Relaxed structures: Pm-3m NiAl(110) on P-3m1 BaMg2P2(10-11)

9 cells of NiAl(110) on 3 of BaMg2P2(10-11), with [001] along [2-1-1-3]; the film is strained by +4.9% and +1.3% in the plane and −1.1% along its normal. The learned potential PET-MAD placed the film on the substrate, for up to three pairs of terminations. DFT then relaxed up to 6 Å on each side of the interface, with the rest of the substrate held and the rest of the film rigid, and the same atoms of each slab alone.

The interface (54 Al, 21 Ba, 42 Mg, 54 Ni and 42 P atoms), relaxed in r2SCAN+rVV10:
213
Lattice="2.175 8.4632 0 -13.0501 0 0 0 0 48" pbc="T T F"
Mg -8.7 3.185 7.213
Mg -4.349 3.185 7.213
Mg 0.001 3.185 7.213
P -10.873 4.409 7.606
P -6.523 4.409 7.606
P -2.173 4.409 7.606
Ba -8.697 6.896 7.715
Ba -4.348 6.896 7.715
Ba 0.003 6.896 7.715
P -8.7 0.82 8.056
P -4.35 0.82 8.056
P 0 0.82 8.056
Mg -10.874 1.991 8.88
Mg -6.524 1.991 8.88
Mg -2.174 1.991 8.88
Mg -10.875 4.851 10.193
Mg -6.525 4.851 10.193
Mg -2.175 4.851 10.193
P -8.701 6.1 10.947
P -4.351 6.1 10.947
P -0.001 6.1 10.947
Ba -8.7 0.071 11.199
Ba -4.35 0.071 11.199
Ba 0 0.071 11.199
P -10.876 2.526 11.413
P -6.526 2.526 11.413
P -2.176 2.526 11.413
Mg -8.7 3.758 12.157
Mg -4.35 3.758 12.157
Mg 0 3.758 12.157
Mg -8.7 6.539 13.579
Mg -4.35 6.539 13.579
Mg 0 6.539 13.579
P -10.875 7.778 14.366
P -6.525 7.778 14.366
P -2.175 7.778 14.366
Ba -10.875 1.756 14.555
Ba -6.525 1.756 14.555
Ba -2.175 1.756 14.555
P -8.7 4.196 14.744
P -4.35 4.196 14.744
P 0 4.196 14.744
Mg -10.875 5.435 15.53
Mg -6.525 5.435 15.53
Mg -2.175 5.435 15.53
Mg -10.875 8.216 16.953
Mg -6.525 8.216 16.953
Mg -2.175 8.216 16.953
P -10.875 0.991 17.739
P -6.525 0.991 17.739
P -2.175 0.991 17.739
Ba -8.7 3.432 17.928
Ba -4.35 3.432 17.928
Ba 0 3.432 17.928
P -10.875 5.873 18.117
P -6.525 5.873 18.117
P -2.175 5.873 18.117
Mg -8.7 7.112 18.904
Mg -4.35 7.112 18.904
Mg 0 7.112 18.904
Mg -10.875 1.43 20.326
Mg -6.525 1.43 20.326
Mg -2.175 1.43 20.326
P -8.7 2.668 21.113
P -4.35 2.668 21.113
P 0 2.668 21.113
Ba -10.875 5.109 21.302
Ba -6.525 5.109 21.302
Ba -2.175 5.109 21.302
P -8.7 7.55 21.491
P -4.35 7.55 21.491
P 0 7.55 21.491
Mg -8.7 0.326 22.277
Mg -4.35 0.326 22.277
Mg 0 0.326 22.277
Mg -8.7 3.107 23.699
Mg -4.35 3.107 23.699
Mg 0 3.107 23.699
P -2.16 4.348 24.521
P -10.879 4.37 24.522
P -6.525 4.36 24.505
Ba -8.704 6.779 24.705
Ba -4.34 6.761 24.73
Ba -0.005 6.779 24.713
P -8.705 0.733 24.812
P -4.345 0.727 24.814
P 0.002 0.729 24.83
Mg -6.525 1.944 25.517
Mg -10.877 1.961 25.544
Mg -2.175 1.946 25.559
Mg -6.485 4.778 27.118
Mg -2.144 4.726 27.158
Mg -10.87 4.759 27.166
P -10.812 2.344 28.048
P -6.489 2.352 28.006
Ba -6.56 8.436 28.027
P -2.174 2.262 28.094
P -4.297 5.912 28.078
P -8.686 5.966 28.142
Ba 2.1 8.324 28.07
Ba -2.294 8.41 28.058
P -0.007 5.815 28.316
Mg -8.618 3.456 28.748
Mg 0.045 3.277 28.759
Mg -4.297 3.456 28.78
Ni -3.701 5.629 30.523
Al -6.592 1.914 30.625
Al -10.74 2.817 30.699
Ni 0.592 4.889 30.692
Al -9.962 5.652 30.724
Al -2.478 1.015 30.794
Ni -7.65 6.602 30.77
Al -1.062 6.664 30.751
Al -1.879 3.796 30.886
Al -5.965 4.692 30.937
Al -5.122 7.6 30.91
Al -11.406 0.067 30.98
Ni -4.849 0.094 31
Ni -8.98 0.988 30.998
Ni -0.102 1.882 31.015
Ni 1.424 7.611 30.982
Ni -4.237 2.797 31.13
Ni -8.317 3.721 31.14
Ni -11.046 1.52 32.847
Ni -2.139 2.375 32.84
Al 0.307 3.394 32.764
Ni -10.342 4.25 32.791
Al -3.801 4.344 32.812
Al -7.91 5.259 32.845
Ni -1.347 5.252 32.778
Al 1.02 6.114 32.795
Ni -5.482 6.161 32.814
Ni -9.641 7.015 32.819
Al -3.103 7.023 32.759
Al -7.222 7.981 32.816
Ni -0.665 7.989 32.843
Ni -6.92 0.517 32.867
Al -0.441 0.496 32.888
Al -4.539 1.395 32.936
Al -8.657 2.325 32.93
Ni -6.271 3.245 32.867
Al -11.442 0.022 34.796
Ni -9.047 0.93 34.822
Al -2.481 0.962 34.827
Ni -0.058 1.95 34.776
Al -10.695 2.865 34.825
Ni -4.146 2.885 34.789
Ni -8.229 3.802 34.811
Al -1.744 3.812 34.789
Al -5.856 4.739 34.799
Ni 0.703 4.724 34.801
Al -9.971 5.654 34.81
Ni -3.422 5.682 34.808
Ni -7.56 6.612 34.822
Al -1.026 6.593 34.811
Al -5.149 7.539 34.809
Ni 1.376 7.515 34.8
Ni -2.744 8.433 34.813
Al -6.59 1.891 34.855
Ni -6.98 0.501 36.808
Al -0.452 0.502 36.795
Ni -11.089 1.442 36.808
Al -4.56 1.442 36.795
Al -8.669 2.382 36.795
Ni -2.147 2.382 36.808
Ni -6.255 3.322 36.808
Al 0.273 3.323 36.795
Ni -10.364 4.263 36.808
Al -3.835 4.263 36.795
Al -7.944 5.203 36.795
Ni -1.422 5.203 36.808
Ni -5.53 6.143 36.808
Al 0.998 6.144 36.795
Ni -9.639 7.084 36.808
Al -3.11 7.084 36.795
Al -7.219 8.024 36.795
Ni -0.697 8.024 36.808
Al -11.444 0.029 38.801
Ni -4.915 0.029 38.751
Ni -9.024 0.97 38.751
Al -2.502 0.969 38.801
Al -6.611 1.91 38.801
Ni -0.082 1.91 38.751
Al -10.719 2.85 38.801
Ni -4.19 2.85 38.751
Ni -8.299 3.791 38.751
Al -1.777 3.791 38.801
Al -5.886 4.731 38.801
Ni 0.643 4.731 38.751
Al -9.994 5.671 38.801
Ni -3.465 5.671 38.751
Ni -7.574 6.612 38.751
Al -1.052 6.612 38.801
Al -5.161 7.552 38.801
Ni 1.368 7.552 38.751
Ni -6.97 0.499 40.693
Ni -11.079 1.44 40.693
Ni -2.137 2.38 40.693
Ni -6.245 3.321 40.693
Ni -10.354 4.261 40.693
Ni -1.412 5.201 40.693
Ni -5.521 6.141 40.693
Ni -9.629 7.082 40.693
Ni -0.687 8.022 40.693
Al -0.446 0.5 40.803
Al -4.554 1.441 40.803
Al -8.662 2.381 40.803
Al 0.279 3.321 40.803
Al -3.829 4.262 40.803
Al -7.937 5.202 40.803
Al 1.004 6.142 40.803
Al -3.104 7.083 40.803
Al -7.212 8.023 40.803

The strained slab of Pm-3m NiAl(110) alone (54 Al and 54 Ni atoms), relaxed in r2SCAN+rVV10:
108
Lattice="2.175 8.4632 0 -13.0501 0 0 0 0 23.04" pbc="T T F"
Al -11.411 0.014 6.515
Al -2.47 0.954 6.515
Al -6.578 1.894 6.515
Al -10.687 2.835 6.515
Al -1.745 3.775 6.515
Al -5.853 4.715 6.515
Al -9.961 5.656 6.515
Al -1.02 6.596 6.515
Al -5.128 7.537 6.515
Ni -4.887 0.014 6.65
Ni -8.995 0.954 6.65
Ni -0.053 1.894 6.65
Ni -4.161 2.834 6.65
Ni -8.27 3.774 6.65
Ni 0.672 4.715 6.65
Ni -3.437 5.655 6.65
Ni -7.545 6.596 6.65
Ni 1.396 7.536 6.65
Al -0.416 0.483 8.533
Al -4.524 1.424 8.533
Al -8.633 2.364 8.533
Al 0.309 3.305 8.533
Al -3.799 4.245 8.533
Al -7.908 5.185 8.533
Al 1.034 6.126 8.533
Al -3.074 7.066 8.533
Al -7.182 8.006 8.533
Ni -6.941 0.483 8.562
Ni -11.049 1.424 8.562
Ni -2.107 2.364 8.562
Ni -6.216 3.305 8.562
Ni -10.324 4.245 8.562
Ni -1.383 5.185 8.562
Ni -5.491 6.125 8.562
Ni -9.599 7.066 8.562
Ni -0.657 8.006 8.562
Al -11.413 0.013 10.529
Ni -4.888 0.013 10.513
Ni -8.997 0.954 10.513
Al -2.471 0.954 10.529
Al -6.58 1.894 10.529
Ni -0.055 1.894 10.513
Al -10.688 2.834 10.529
Ni -4.163 2.834 10.513
Ni -8.271 3.775 10.513
Al -1.746 3.775 10.529
Al -5.854 4.715 10.529
Ni 0.671 4.715 10.513
Al -9.963 5.655 10.529
Ni -3.437 5.656 10.512
Ni -7.546 6.596 10.513
Al -1.021 6.596 10.529
Al -5.129 7.536 10.529
Ni 1.396 7.536 10.512
Ni -6.946 0.483 12.523
Al -0.417 0.484 12.511
Ni -11.054 1.424 12.523
Al -4.526 1.424 12.511
Al -8.634 2.365 12.511
Ni -2.112 2.364 12.523
Ni -6.221 3.305 12.523
Al 0.308 3.305 12.511
Ni -10.329 4.245 12.523
Al -3.801 4.245 12.511
Al -7.909 5.186 12.511
Ni -1.387 5.185 12.523
Ni -5.496 6.126 12.523
Al 1.033 6.126 12.511
Ni -9.604 7.066 12.523
Al -3.076 7.066 12.511
Al -7.184 8.007 12.511
Ni -0.662 8.006 12.523
Al -11.409 0.011 14.516
Ni -4.88 0.012 14.466
Ni -8.989 0.952 14.466
Al -2.468 0.952 14.516
Al -6.576 1.892 14.516
Ni -0.047 1.892 14.466
Al -10.684 2.832 14.516
Ni -4.155 2.833 14.466
Ni -8.264 3.773 14.466
Al -1.743 3.773 14.516
Al -5.851 4.713 14.516
Ni 0.678 4.713 14.466
Al -9.959 5.654 14.516
Ni -3.431 5.654 14.466
Ni -7.539 6.594 14.466
Al -1.018 6.594 14.516
Al -5.126 7.534 14.516
Ni 1.403 7.534 14.466
Ni -6.936 0.482 16.408
Ni -11.044 1.422 16.408
Ni -2.102 2.362 16.408
Ni -6.211 3.303 16.408
Ni -10.319 4.243 16.408
Ni -1.377 5.184 16.408
Ni -5.486 6.124 16.408
Ni -9.594 7.064 16.408
Ni -0.652 8.005 16.408
Al -0.411 0.482 16.518
Al -4.519 1.423 16.518
Al -8.628 2.363 16.518
Al 0.314 3.304 16.518
Al -3.794 4.244 16.518
Al -7.903 5.184 16.518
Al 1.039 6.125 16.518
Al -3.069 7.065 16.518
Al -7.178 8.005 16.518
